Relaxed structures from a DFT study of interstitial H in amorphous In-Ga-Zn oxide (In:Ga:Zn = 4:1:1)

They can include metastable forms and reference structures, such as a clean host or a free molecule. Learned potentials proposed many of the starting structures, and made any amorphous part.

A periodic cell (Ga12HIn48O102Zn12, charge +1), relaxed in r2SCAN:
175
Lattice="13.2307 0 0 0 13.2307 0 0 0 13.2307" pbc="T T T"
Ga 2.574 9.91 0.139
O 0.761 9.654 0.226
In 8.069 0.262 0.263
O 10.975 4.636 0.328
O 6.356 12.346 0.309
In 7.268 8.759 0.4
O 3.421 2.084 0.533
Ga 10.937 2.854 0.492
In 9.393 5.997 0.619
Ga 12.691 8.297 0.82
In 4.566 5.91 0.937
In 12.904 11.318 0.926
In 7.124 3.684 1.146
O 11.483 9.741 1.085
O 8.691 10.124 1.12
O 1.059 12.926 1.21
O 11.39 12.795 1.349
In 1.899 3.429 1.387
O 11.125 7.094 1.391
Zn 5.124 11.598 1.629
O 3.726 12.945 1.568
O 3.363 10.369 1.709
O 0.379 5.06 1.824
O 8.335 7.451 1.916
Ga 4.503 1.304 1.951
O 6.142 9.848 2.049
In 12.786 1.052 2.064
O 6.22 2.011 2.145
O 8.704 4.524 2.196
O 3.221 4.774 2.165
O 3.589 7.323 2.185
O 11.029 2.355 2.268
In 10.004 8.786 2.289
Zn 1.893 6.376 2.404
O 0.409 7.693 2.373
O 8.43 13.083 2.409
O 5.99 5.165 2.508
Zn 2.248 11.776 2.575
O 0.906 2.382 2.934
In 4.483 8.967 2.942
In 7.625 11.066 2.888
O 0.398 10.817 3.046
In 12.076 6.219 3.137
In 10.35 12.456 3.137
O 3.737 2.207 3.336
O 5.864 12.596 3.31
In 7.454 6.41 3.459
O 9.629 10.495 3.645
In 10.008 3.541 3.65
In 4.705 4 3.692
O 12.16 0.095 3.944
In 7.135 1.048 3.881
O 11.378 8.208 3.861
In 0.087 9.014 3.995
O 10.461 5.445 4.242
O 5.887 7.857 4.333
O 1.958 12.631 4.265
O 3.845 10.223 4.443
In 2.397 1.322 4.542
Zn 0.164 3.558 4.514
O 8.552 2.45 4.661
O 0.198 5.518 4.664
O 8.609 7.832 4.861
In 0.167 11.895 4.948
O 5.92 2.716 4.994
O 6.972 10.785 5.001
In 5.089 11.859 5.125
O 9.648 12.996 5.081
O 3.898 5.159 5.168
O 7.518 5.309 5.209
Zn 4.6 6.844 5.202
O 1.526 8.023 5.164
O 11.576 2.912 5.274
In 10.361 9.224 5.416
O 12.29 10.173 5.628
In 11.276 0.884 5.729
O 1.279 2.517 5.678
Ga 7.467 3.566 5.725
In 7.12 8.893 5.847
O 6.726 0.148 5.944
O 3.869 0.278 5.935
In 9.349 6.138 6.028
Ga 0.931 6.485 6.061
In 2.889 9.395 6.1
In 8.32 12.026 6.314
O 1.501 10.895 6.617
O 10.67 7.563 6.701
O 8.905 10.022 6.731
In 5.329 1.618 6.759
O 3.803 7.658 6.769
O 12.541 12.82 6.78
O 9.424 4.233 6.986
Zn 3.642 4.812 7.005
O 4.397 10.872 6.963
O 1.632 5.06 7.136
H 9.223 1.878 7.209
In 11.321 3.531 7.338
In 2.786 12.353 7.368
O 10.073 1.55 7.55
O 3.842 2.945 7.502
O 6.981 3.312 7.515
Zn 12.892 10.751 7.521
In 1.663 2.817 7.659
O 0.368 7.21 7.715
O 6.377 8.677 7.845
O 8.133 6.254 8.047
O 12.802 2.339 8.111
O 1.952 0.81 8.327
In 11.716 7.705 8.4
O 9.013 12.198 8.353
Ga 8.182 4.445 8.546
O 12.091 5.159 8.501
In 4.684 7.305 8.605
Zn 9.574 10.306 8.584
In 13.044 0.389 8.735
Ga 0.741 5.545 8.741
O 11.534 9.821 8.664
O 5.336 1.105 8.811
O 4.288 5.309 8.793
In 5.117 10.504 8.858
Zn 5.346 3.45 9.001
Ga 7.591 7.722 8.97
Ga 9.723 0.471 9.145
O 0.356 11.718 9.215
O 3.455 11.937 9.354
Zn 6.821 0.18 9.563
O 1.436 3.782 9.564
O 8.864 8.819 9.625
O 9.625 4.03 9.797
O 4.082 8.931 9.756
In 3.451 0.923 9.887
O 11.309 0.424 10.038
O 8.322 1.251 10.002
O 6.335 11.639 10.035
O 6.946 4.1 10.087
Ga 11.121 5.047 10.119
O 1.648 6.331 10.139
O 10.946 6.91 10.223
O 6.305 7.149 10.191
Zn 2.072 11.007 10.307
O 0.895 9.508 10.385
O 4.102 2.956 10.558
In 12.358 10.59 10.576
In 3.013 4.782 10.652
Ga 9.843 8.173 11.083
O 1.668 1.023 11.211
O 12.302 4.258 11.237
In 0.518 2.743 11.305
In 8.458 2.951 11.304
In 1.373 7.878 11.425
O 10.769 9.665 11.53
In 6.449 5.53 11.637
In 4.833 8.107 11.621
O 4.42 0.383 11.717
O 4.236 6.008 11.757
In 5.316 11.676 11.887
O 12.536 11.933 12.14
In 11.19 0.265 12.236
O 2.993 11.32 12.18
In 5.009 2.335 12.327
O 5.896 9.726 12.294
O 9.426 12.377 12.413
O 8.826 7.577 12.45
O 1.537 4.097 12.595
O 8.157 4.685 12.631
O 13.07 7.199 12.606
O 3.01 8.321 12.594
O 9.738 1.889 12.716
O 7.071 1.999 12.705
In 2.537 0.127 12.968
Zn 10.01 10.649 13.008
O 12.493 1.924 13.075
In 12.916 5.215 13.062
O 5.476 4.201 13.165
O 6.06 7.082 13.208

A periodic cell (Ga12HIn48O102Zn12, charge +1), relaxed in HSE06:
175
Lattice="13.2307 0 0 0 13.2307 0 0 0 13.2307" pbc="T T T"
Ga 2.584 9.921 0.138
In 8.053 0.261 0.265
O 10.971 4.63 0.282
O 0.778 9.67 0.266
O 6.349 12.346 0.306
In 7.27 8.744 0.397
O 3.429 2.1 0.539
Ga 10.927 2.851 0.48
In 9.394 5.978 0.622
Ga 12.713 8.299 0.834
In 12.895 11.319 0.918
In 4.597 5.907 0.962
In 7.121 3.673 1.135
O 11.492 9.727 1.079
O 8.693 10.093 1.112
O 1.049 12.926 1.192
In 1.897 3.444 1.425
O 11.134 7.077 1.397
O 11.393 12.78 1.37
Zn 5.124 11.623 1.647
O 3.721 12.972 1.588
O 3.375 10.387 1.707
O 0.37 5.082 1.859
O 8.341 7.425 1.926
Ga 4.491 1.335 1.955
In 12.772 1.045 2.06
O 8.729 4.461 2.141
O 6.153 9.846 2.053
O 6.215 2.01 2.157
O 3.232 4.788 2.166
O 3.611 7.337 2.176
O 11.045 2.371 2.256
In 10.012 8.771 2.266
Zn 1.901 6.398 2.39
O 0.41 7.706 2.395
O 8.422 13.064 2.405
O 6.008 5.159 2.522
Zn 2.227 11.789 2.569
O 0.895 2.371 2.927
In 4.49 8.984 2.931
In 7.63 11.048 2.89
In 12.082 6.222 3.147
O 0.39 10.817 3.06
In 10.34 12.439 3.134
O 3.728 2.23 3.346
O 5.881 12.573 3.329
In 7.427 6.445 3.481
In 9.993 3.531 3.628
O 9.621 10.482 3.625
In 4.715 4.005 3.699
O 12.135 0.089 3.944
In 7.131 1.034 3.876
O 11.372 8.213 3.853
In 0.072 9.023 4.002
O 10.474 5.415 4.226
O 5.892 7.863 4.333
O 1.92 12.657 4.258
In 2.387 1.329 4.532
Zn 0.156 3.56 4.536
O 3.865 10.21 4.455
O 8.544 2.441 4.64
O 0.168 5.526 4.701
O 8.604 7.816 4.877
In 0.147 11.902 4.94
O 5.918 2.705 5
O 6.978 10.775 5.013
In 5.103 11.846 5.136
O 9.636 12.981 5.073
O 3.953 5.172 5.169
O 7.566 5.28 5.177
Zn 4.584 6.884 5.222
O 1.489 8.046 5.199
O 11.578 2.886 5.286
In 10.358 9.21 5.406
O 12.275 10.183 5.619
In 11.248 0.872 5.718
O 1.332 2.557 5.679
Ga 7.465 3.55 5.715
In 7.135 8.892 5.848
O 6.72 0.137 5.939
O 3.862 0.263 5.923
In 9.371 6.112 6.01
Ga 0.902 6.498 6.085
In 2.872 9.417 6.095
In 8.318 12.023 6.31
O 1.501 10.916 6.617
In 5.31 1.6 6.74
O 10.668 7.551 6.688
O 8.921 10.028 6.712
O 3.794 7.702 6.775
O 12.526 12.83 6.769
O 9.463 4.232 7
Zn 3.628 4.798 6.986
O 4.389 10.886 6.974
H 9.235 1.91 7.227
O 1.633 5.077 7.15
In 11.344 3.514 7.334
In 2.781 12.367 7.366
O 10.071 1.543 7.547
O 3.847 2.942 7.499
O 7.013 3.307 7.509
Zn 12.88 10.756 7.515
In 1.669 2.811 7.67
O 0.328 7.198 7.739
O 6.396 8.642 7.82
O 8.15 6.238 8.039
O 12.821 2.332 8.111
O 1.951 0.81 8.339
O 8.994 12.198 8.344
In 11.681 7.7 8.397
Ga 8.208 4.44 8.545
O 12.098 5.123 8.511
In 4.716 7.324 8.58
Zn 9.567 10.297 8.575
In 13.025 0.385 8.72
O 11.532 9.809 8.663
O 5.323 1.102 8.791
O 4.321 5.333 8.751
Ga 0.731 5.539 8.752
In 5.071 10.53 8.87
Zn 5.382 3.419 8.978
Ga 7.601 7.699 8.957
Ga 9.706 0.468 9.138
O 0.323 11.723 9.225
O 3.426 11.945 9.35
Zn 6.807 0.185 9.563
O 1.467 3.784 9.571
O 8.871 8.793 9.612
O 4.116 8.922 9.747
O 9.626 4.032 9.821
In 3.451 0.927 9.897
O 11.293 0.418 10.023
O 8.315 1.247 10.007
O 6.292 11.647 10.038
O 6.955 4.097 10.083
Ga 11.134 5.031 10.128
O 1.658 6.33 10.134
O 10.946 6.899 10.216
O 6.32 7.143 10.186
Zn 2.04 11.044 10.332
O 0.889 9.525 10.437
O 4.123 2.964 10.547
In 3.083 4.816 10.542
In 12.342 10.576 10.576
Ga 9.838 8.158 11.081
O 1.693 1.048 11.237
O 12.346 4.278 11.234
In 0.552 2.765 11.334
In 8.447 2.951 11.307
In 1.383 7.869 11.417
O 10.747 9.661 11.512
In 6.447 5.527 11.628
In 4.846 8.103 11.614
O 4.427 0.394 11.717
O 4.256 6.006 11.719
In 5.315 11.673 11.899
O 12.478 11.912 12.142
In 11.174 0.272 12.216
O 3.002 11.342 12.194
In 4.997 2.352 12.327
O 5.897 9.72 12.297
O 9.42 12.393 12.436
O 8.839 7.565 12.462
O 8.139 4.688 12.621
O 13.121 7.194 12.638
O 3.017 8.35 12.559
O 9.718 1.894 12.713
O 7.055 1.999 12.714
O 1.488 4.074 12.677
In 2.553 0.143 12.984
Zn 10.004 10.65 12.997
O 12.46 1.898 13.054
In 12.913 5.219 13.09
O 5.475 4.208 13.174
O 6.053 7.08 13.204

A periodic cell (Ga12HIn48O102Zn12, net moment 1 μB), relaxed in r2SCAN:
175
Lattice="13.2307 0 0 0 13.2307 0 0 0 13.2307" pbc="T T T"
Ga 2.574 9.921 0.133
O 0.76 9.681 0.229
In 8.044 0.282 0.293
O 6.337 12.358 0.337
O 11.013 4.66 0.351
In 7.276 8.76 0.381
Ga 10.965 2.875 0.46
O 3.449 2.045 0.618
In 9.425 6.019 0.608
Ga 12.72 8.317 0.827
In 12.898 11.344 0.931
In 4.594 5.901 0.961
O 11.49 9.751 1.083
O 8.704 10.106 1.107
In 7.173 3.686 1.163
O 1.031 12.957 1.218
In 1.947 3.395 1.432
O 11.15 7.108 1.396
O 11.373 12.81 1.371
O 3.678 12.882 1.513
Zn 5.105 11.576 1.635
H 8.79 2.288 1.691
O 3.344 10.332 1.722
O 0.406 5.078 1.854
O 8.347 7.473 1.91
Ga 4.558 1.134 2.127
In 12.774 1.07 2.084
O 6.131 9.881 2.057
O 6.179 2.105 2.205
O 8.731 4.617 2.24
O 3.254 4.768 2.187
O 3.597 7.323 2.179
O 11.019 2.382 2.251
In 10.036 8.772 2.291
Zn 1.91 6.367 2.413
O 0.432 7.719 2.384
O 6.019 5.179 2.515
O 8.352 13.023 2.453
Zn 2.238 11.785 2.566
In 7.688 10.998 2.855
O 0.883 2.402 2.976
In 4.478 8.964 2.956
O 0.391 10.84 3.049
In 12.11 6.233 3.145
In 10.34 12.469 3.145
O 5.588 12.899 3.296
O 3.714 2.192 3.372
In 7.502 6.394 3.459
O 9.665 10.479 3.628
In 10.053 3.569 3.691
In 4.772 3.948 3.682
In 7.132 1.101 3.91
O 11.398 8.215 3.877
O 12.122 0.133 3.97
In 0.098 9.038 4.01
O 10.478 5.49 4.249
O 5.891 7.874 4.322
O 1.958 12.657 4.255
O 3.85 10.254 4.436
In 2.358 1.353 4.589
O 8.575 2.474 4.643
Zn 0.12 3.574 4.589
O 0.223 5.539 4.676
O 8.607 7.867 4.857
O 6.929 10.852 4.898
In 0.16 11.939 4.94
O 5.974 2.734 5.048
In 5.035 11.937 5.102
O 9.596 12.979 5.05
O 3.954 5.122 5.166
O 7.537 5.317 5.22
Zn 4.64 6.809 5.188
O 1.534 8.047 5.18
O 11.562 2.933 5.309
In 10.358 9.256 5.415
O 12.285 10.203 5.621
O 1.237 2.526 5.743
In 11.183 0.885 5.774
Ga 7.566 3.572 5.804
In 7.103 8.953 5.806
O 6.669 0.148 5.926
O 3.826 0.32 5.98
In 9.356 6.169 6.042
Ga 0.941 6.505 6.076
In 2.913 9.414 6.102
In 8.271 12.084 6.322
O 1.512 10.899 6.616
O 10.646 7.617 6.719
O 3.837 7.668 6.739
O 8.863 10.074 6.695
In 5.322 1.649 6.781
O 12.577 12.834 6.761
O 9.369 4.247 6.96
Zn 3.661 4.81 7.005
O 4.406 10.903 6.957
O 1.658 5.095 7.153
In 2.762 12.369 7.399
In 11.215 3.411 7.454
Zn 12.892 10.8 7.508
O 10.25 1.508 7.55
O 3.835 2.957 7.55
O 6.926 3.39 7.56
In 1.666 2.834 7.711
O 0.36 7.233 7.724
O 6.39 8.704 7.822
O 8.165 6.287 8.069
O 12.853 2.42 8.305
O 1.958 0.826 8.364
In 11.718 7.757 8.4
O 8.899 12.243 8.363
O 12.086 5.157 8.485
Ga 8.187 4.471 8.553
In 4.709 7.328 8.583
O 11.504 9.881 8.641
Zn 9.533 10.369 8.566
In 12.998 0.42 8.721
Ga 0.732 5.558 8.748
O 5.372 1.085 8.815
O 4.318 5.334 8.791
In 5.111 10.537 8.859
Ga 9.741 0.556 9.028
Zn 5.38 3.472 9.026
Ga 7.598 7.758 8.963
O 0.371 11.757 9.205
O 3.459 11.942 9.37
Zn 6.895 0.155 9.533
O 1.485 3.832 9.599
O 8.865 8.865 9.616
O 4.091 8.942 9.74
O 9.661 4.043 9.771
In 3.486 0.951 9.895
O 11.275 0.29 10.032
O 8.357 1.268 10.001
O 6.981 4.143 10.115
Ga 11.148 5.078 10.112
O 1.662 6.365 10.129
O 6.335 11.639 10.057
O 10.959 6.946 10.217
O 6.321 7.181 10.195
Zn 2.05 11.043 10.321
O 0.856 9.547 10.381
In 12.328 10.665 10.546
O 4.152 2.979 10.591
In 3.058 4.819 10.633
Ga 9.848 8.209 11.068
O 1.695 1.057 11.224
O 12.328 4.3 11.245
In 0.537 2.769 11.293
In 8.459 2.956 11.285
In 1.35 7.911 11.401
O 10.77 9.698 11.522
In 4.829 8.12 11.613
O 4.424 0.4 11.73
In 6.478 5.554 11.656
O 4.262 6.023 11.765
In 5.303 11.699 11.896
In 11.17 0.285 12.197
O 2.981 11.335 12.18
O 12.517 11.95 12.156
O 5.876 9.741 12.317
In 4.991 2.341 12.41
O 8.835 7.588 12.431
O 9.415 12.399 12.482
O 1.551 4.08 12.64
O 8.193 4.692 12.647
O 13.09 7.207 12.62
O 2.996 8.34 12.564
O 9.782 1.929 12.65
O 7.075 2.003 12.713
In 2.531 0.165 12.979
Zn 10.037 10.67 13.019
O 12.504 1.929 13.067
In 12.964 5.221 13.085
O 5.519 4.223 13.179
O 6.067 7.097 13.214

A periodic cell (Ga12HIn48O102Zn12, net moment 1 μB), relaxed in HSE06:
175
Lattice="13.2307 0 0 0 13.2307 0 0 0 13.2307" pbc="T T T"
Ga 2.573 9.929 0.12
O 0.761 9.688 0.233
In 7.987 0.236 0.278
Ga 11.011 2.912 0.307
O 6.303 12.33 0.321
In 7.274 8.75 0.38
O 3.482 2.064 0.61
O 11.081 4.657 0.563
In 9.421 5.997 0.65
Ga 12.717 8.325 0.833
In 12.878 11.33 0.901
In 4.603 5.907 0.956
O 11.481 9.753 1.081
O 8.694 10.097 1.104
In 7.146 3.704 1.158
O 1.046 12.903 1.161
O 11.146 7.119 1.399
O 11.37 12.812 1.41
In 1.969 3.404 1.456
O 3.676 12.916 1.534
Zn 5.084 11.583 1.644
O 3.342 10.345 1.709
O 0.432 5.131 1.901
O 8.343 7.455 1.926
In 12.844 0.99 2.044
Ga 4.572 1.168 2.111
H 10.153 1.57 2.123
O 6.134 9.886 2.062
O 6.23 2.081 2.193
O 10.779 2.302 2.188
O 8.718 4.542 2.205
O 3.272 4.781 2.175
O 3.613 7.34 2.166
In 10.026 8.762 2.278
Zn 1.919 6.413 2.4
O 0.422 7.76 2.396
O 8.407 13.058 2.43
O 6.014 5.186 2.519
Zn 2.221 11.784 2.559
In 7.681 11.019 2.842
O 0.815 2.416 2.913
In 4.479 8.983 2.944
O 0.357 10.861 3.054
In 12.12 6.261 3.152
In 10.377 12.361 3.182
O 3.707 2.221 3.348
O 5.607 12.89 3.301
In 7.442 6.447 3.48
O 9.633 10.442 3.626
In 9.946 3.656 3.746
In 4.754 3.98 3.688
In 7.119 1.088 3.915
O 11.384 8.234 3.874
O 12.105 0.154 3.952
In 0.07 9.067 4.015
O 10.48 5.53 4.24
O 1.901 12.714 4.211
O 5.88 7.887 4.324
O 3.846 10.26 4.429
In 2.395 1.363 4.598
Zn 0.107 3.588 4.59
O 8.55 2.458 4.652
O 0.177 5.558 4.717
O 8.582 7.861 4.884
O 6.935 10.859 4.892
In 0.145 11.964 4.939
O 5.943 2.733 5.047
O 9.605 12.952 5.046
In 5.047 11.927 5.101
O 3.983 5.153 5.168
O 7.589 5.281 5.169
Zn 4.593 6.871 5.214
O 1.482 8.081 5.212
O 11.525 2.936 5.25
In 10.347 9.24 5.423
O 12.252 10.235 5.607
O 1.306 2.593 5.703
In 11.159 0.897 5.755
Ga 7.522 3.562 5.798
In 7.1 8.974 5.807
O 6.665 0.15 5.926
O 3.817 0.31 5.962
In 9.343 6.176 6.048
Ga 0.904 6.528 6.098
In 2.883 9.45 6.086
In 8.271 12.088 6.319
O 1.497 10.94 6.6
O 10.636 7.613 6.727
O 8.863 10.084 6.688
O 12.556 12.857 6.742
In 5.296 1.635 6.769
O 3.803 7.723 6.753
O 9.397 4.27 6.966
Zn 3.639 4.807 6.989
O 4.387 10.921 6.951
O 1.649 5.118 7.168
In 11.218 3.416 7.424
In 2.754 12.384 7.398
O 10.242 1.525 7.528
O 3.827 2.959 7.538
Zn 12.864 10.819 7.497
O 6.939 3.403 7.559
In 1.662 2.839 7.699
O 0.302 7.217 7.75
O 6.389 8.69 7.807
O 8.151 6.283 8.055
O 12.861 2.407 8.195
O 1.953 0.836 8.366
In 11.674 7.756 8.421
O 8.897 12.255 8.352
O 12.093 5.102 8.541
Ga 8.2 4.477 8.55
In 4.717 7.352 8.564
O 11.495 9.874 8.643
Zn 9.516 10.365 8.566
In 12.981 0.431 8.696
O 5.358 1.1 8.799
O 4.326 5.361 8.758
Ga 0.714 5.56 8.754
In 5.077 10.545 8.848
Ga 9.722 0.581 9.005
Zn 5.397 3.452 9.01
Ga 7.591 7.75 8.954
O 0.326 11.77 9.213
O 3.436 11.953 9.358
Zn 6.878 0.151 9.515
O 1.476 3.826 9.612
O 8.873 8.833 9.61
O 4.107 8.939 9.737
O 9.641 4.048 9.788
In 3.482 0.958 9.897
O 11.265 0.362 10.009
O 8.339 1.268 9.993
O 6.3 11.639 10.04
O 6.976 4.146 10.119
Ga 11.147 5.043 10.145
O 1.636 6.347 10.149
O 10.955 6.918 10.231
O 6.323 7.175 10.19
Zn 2.027 11.07 10.323
O 0.854 9.557 10.41
In 3.106 4.849 10.542
In 12.316 10.635 10.542
O 4.153 2.989 10.579
Ga 9.837 8.182 11.078
O 1.716 1.077 11.252
In 0.577 2.792 11.323
In 8.434 2.953 11.273
O 12.227 4.212 11.364
In 1.354 7.908 11.397
O 10.75 9.682 11.509
In 4.833 8.114 11.605
O 4.447 0.409 11.715
In 6.49 5.563 11.654
O 4.264 6.023 11.744
In 5.29 11.675 11.878
In 11.134 0.284 12.145
O 12.433 11.927 12.148
O 2.997 11.346 12.178
O 5.884 9.725 12.309
In 5.001 2.356 12.388
O 8.846 7.571 12.459
O 2.997 8.36 12.538
O 9.398 12.413 12.49
O 9.797 1.954 12.607
O 8.211 4.692 12.646
O 13.112 7.207 12.637
O 7.091 2.005 12.746
O 1.497 4.068 12.71
In 2.578 0.172 12.979
Zn 10.018 10.665 12.999
O 12.505 1.875 13.13
In 12.981 5.243 13.141
O 5.526 4.233 13.162
O 6.066 7.091 13.207

A periodic cell (Ga12HIn48O102Zn12, charge -1), relaxed in r2SCAN:
175
Lattice="13.2307 0 0 0 13.2307 0 0 0 13.2307" pbc="T T T"
Ga 2.586 9.933 0.148
O 0.77 9.697 0.242
In 8.062 0.422 0.436
Ga 10.974 2.888 0.421
O 11.027 4.68 0.373
In 7.29 8.769 0.383
O 6.377 12.418 0.393
O 3.4 2.056 0.608
In 9.424 6.022 0.608
Ga 12.737 8.328 0.832
In 12.886 11.353 0.94
In 4.639 5.886 0.98
In 7.26 3.578 1.131
O 11.496 9.752 1.068
O 8.718 10.109 1.115
O 1.02 12.962 1.229
H 8.51 1.99 1.438
In 1.922 3.405 1.449
O 11.168 7.11 1.393
O 11.357 12.797 1.411
O 3.662 12.881 1.483
O 3.352 10.339 1.74
Zn 5.136 11.625 1.681
O 0.416 5.092 1.85
O 8.355 7.499 1.906
In 12.757 1.085 2.081
Ga 4.468 1.155 2.134
O 6.128 9.89 2.054
O 6.05 2.163 2.227
O 11.045 2.413 2.215
O 8.707 4.674 2.239
O 3.254 4.772 2.172
O 3.618 7.331 2.161
In 10.06 8.765 2.281
Zn 1.934 6.378 2.392
O 0.452 7.721 2.382
O 6.019 5.185 2.528
Zn 2.239 11.795 2.561
O 8.307 12.933 2.618
In 7.709 10.926 2.893
O 0.855 2.415 2.996
In 4.488 8.966 2.962
In 12.119 6.218 3.139
O 0.395 10.831 3.054
In 10.336 12.455 3.19
O 5.495 12.932 3.324
O 3.626 2.211 3.381
In 7.546 6.342 3.424
In 10.023 3.556 3.631
In 4.788 3.914 3.647
O 9.691 10.438 3.645
In 7.082 1.098 3.879
O 11.42 8.194 3.879
O 12.142 0.138 3.977
In 0.113 9.027 4.015
O 10.492 5.46 4.239
O 5.898 7.873 4.322
O 1.97 12.649 4.261
O 3.856 10.242 4.454
In 2.332 1.348 4.637
O 8.56 2.452 4.608
Zn 0.094 3.561 4.592
O 0.222 5.528 4.683
O 8.619 7.842 4.851
O 6.915 10.825 4.919
In 0.167 11.927 4.935
O 5.963 2.709 5.047
In 5.024 11.931 5.124
O 9.689 12.9 5.135
O 3.972 5.092 5.151
O 7.543 5.297 5.212
Zn 4.67 6.773 5.165
O 1.55 8.033 5.181
O 11.545 2.937 5.321
In 10.368 9.234 5.415
O 12.296 10.19 5.625
In 11.229 0.889 5.784
O 1.173 2.495 5.782
Ga 7.567 3.55 5.784
In 7.108 8.916 5.812
O 6.662 0.132 5.928
O 3.813 0.315 6.009
In 9.371 6.148 6.02
Ga 0.945 6.497 6.074
In 2.934 9.39 6.115
In 8.261 12.057 6.313
O 1.524 10.871 6.62
O 3.861 7.638 6.731
O 10.665 7.593 6.716
O 8.863 10.039 6.69
In 5.322 1.644 6.79
O 12.629 12.833 6.764
O 9.367 4.234 6.946
Zn 3.669 4.814 6.995
O 4.405 10.895 6.982
O 1.662 5.093 7.155
In 2.745 12.354 7.416
O 3.827 2.959 7.545
O 6.919 3.382 7.54
In 11.211 3.411 7.474
Zn 12.909 10.794 7.508
O 10.29 1.494 7.558
In 1.662 2.842 7.731
O 0.377 7.242 7.721
O 6.391 8.7 7.832
O 8.159 6.294 8.04
O 8.893 12.207 8.347
O 1.96 0.831 8.367
O 12.846 2.43 8.375
In 11.731 7.757 8.398
Ga 8.179 4.479 8.522
O 12.095 5.175 8.487
In 4.721 7.326 8.587
O 11.514 9.881 8.636
Zn 9.542 10.352 8.551
In 13.007 0.419 8.728
O 5.361 1.099 8.828
O 4.314 5.335 8.79
Ga 0.744 5.571 8.753
In 5.104 10.552 8.894
Ga 9.745 0.511 8.997
Zn 5.369 3.479 9.028
Ga 7.603 7.752 8.963
O 0.397 11.758 9.202
O 3.45 11.944 9.381
Zn 6.886 0.181 9.558
O 1.486 3.857 9.606
O 8.873 8.857 9.61
O 9.669 4.071 9.726
O 4.098 8.936 9.749
In 3.481 0.95 9.904
O 8.368 1.286 9.91
O 11.266 0.154 9.996
O 6.98 4.169 10.081
Ga 11.147 5.097 10.111
O 1.677 6.389 10.127
O 6.33 11.666 10.08
O 10.976 6.971 10.228
O 6.333 7.179 10.203
O 0.827 9.564 10.397
Zn 2.045 11.049 10.351
In 12.308 10.713 10.539
O 4.135 2.987 10.593
In 3.056 4.832 10.654
Ga 9.86 8.239 11.075
O 1.674 1.06 11.208
In 8.454 2.955 11.22
O 12.329 4.326 11.245
In 0.533 2.785 11.299
In 1.359 7.933 11.402
O 10.721 9.775 11.508
In 4.846 8.125 11.626
O 4.399 0.401 11.745
In 6.494 5.544 11.669
O 4.282 6.021 11.774
In 5.358 11.745 11.952
In 11.156 0.307 12.165
O 2.969 11.341 12.188
O 12.511 11.977 12.168
O 5.891 9.763 12.319
O 9.917 2.031 12.434
In 4.974 2.355 12.416
O 8.851 7.6 12.431
O 7.034 1.989 12.545
O 1.554 4.104 12.634
O 8.223 4.685 12.625
O 13.102 7.225 12.62
O 3.006 8.359 12.561
O 9.383 12.493 12.568
In 2.501 0.165 12.968
Zn 10.005 10.743 13.026
O 12.546 1.938 13.083
In 12.966 5.24 13.085
O 5.565 4.217 13.2
O 6.083 7.109 13.21
